Relaxed structures: Ag2SnCl6

Biaxial strain was applied to Ag2SnCl6 in the (0001) plane. Positive strain is tensile. Indices refer to the conventional cell of the ordered crystal (R-3). The atoms and the rest of the lattice relaxed, so that the only stress is the imposed one.

Ag2SnCl6 (R-3), -1% biaxial strain in the (0001) plane, relaxed in r2SCAN+D3(BJ) (VASP) (doubtful):
{"group": "R-3", "cell": {"a": 6.578, "c": 17.049}, "sites": [["Ag", "6c", 0, 0, 0.2991], ["Cl", "18f", 0.0126, 0.3833, 0.7501], ["Sn", "3a", 0, 0, 0]]}

Ag2SnCl6 (R-3), -1% biaxial strain in the (0001) plane, relaxed in rev-vdW-DF2 (VASP):
{"group": "R-3", "cell": {"a": 6.602, "c": 17.089}, "sites": [["Ag", "6c", 0, 0, 0.3009], ["Cl", "18f", 0.0117, 0.6321, 0.7508], ["Sn", "3a", 0, 0, 0]]}

Ag2SnCl6 (R-3), -2% biaxial strain in the (0001) plane, relaxed in r2SCAN+D3(BJ) (VASP) (doubtful):
{"group": "R-3", "cell": {"a": 6.511, "c": 17.159}, "sites": [["Ag", "6c", 0, 0, 0.2954], ["Cl", "18f", 0.0091, 0.6244, 0.7501], ["Sn", "3a", 0, 0, 0]]}

Ag2SnCl6 (R-3), -2% biaxial strain in the (0001) plane, relaxed in rev-vdW-DF2 (VASP):
{"group": "R-3", "cell": {"a": 6.535, "c": 17.202}, "sites": [["Ag", "6c", 0, 0, 0.2945], ["Cl", "18f", 0.0072, 0.6253, 0.7506], ["Sn", "3a", 0, 0, 0]]}

Ag2SnCl6 (R-3), -3% biaxial strain in the (0001) plane, relaxed in r2SCAN+D3(BJ) (VASP) (doubtful):
{"group": "R-3", "cell": {"a": 6.445, "c": 17.276}, "sites": [["Ag", "6c", 0, 0, 0.292], ["Cl", "18f", 0.0058, 0.6196, 0.75], ["Sn", "3a", 0, 0, 0]]}

Ag2SnCl6 (R-3), -3% biaxial strain in the (0001) plane, relaxed in rev-vdW-DF2 (VASP):
{"group": "R-3", "cell": {"a": 6.468, "c": 17.33}, "sites": [["Ag", "6c", 0, 0, 0.2902], ["Cl", "18f", 0.0036, 0.3836, 0.7505], ["Sn", "3a", 0, 0, 0]]}

Ag2SnCl6 (R-3), -3% biaxial strain in the (0001) plane, other dimensions held, relaxed in r2SCAN+D3(BJ) (VASP) (doubtful):
{"group": "R-3", "cell": {"a": 6.445, "c": 16.941}, "sites": [["Ag", "6c", 0, 0, 0.2893], ["Cl", "18f", 0.0049, 0.6184, 0.7511], ["Sn", "3a", 0, 0, 0]]}

Ag2SnCl6 (R-3), -3% biaxial strain in the (0001) plane, other dimensions held, relaxed in rev-vdW-DF2 (VASP):
{"group": "R-3", "cell": {"a": 6.468, "c": 16.953}, "sites": [["Ag", "6c", 0, 0, 0.2885], ["Cl", "18f", 0.0029, 0.3835, 0.7518], ["Sn", "3a", 0, 0, 0]]}
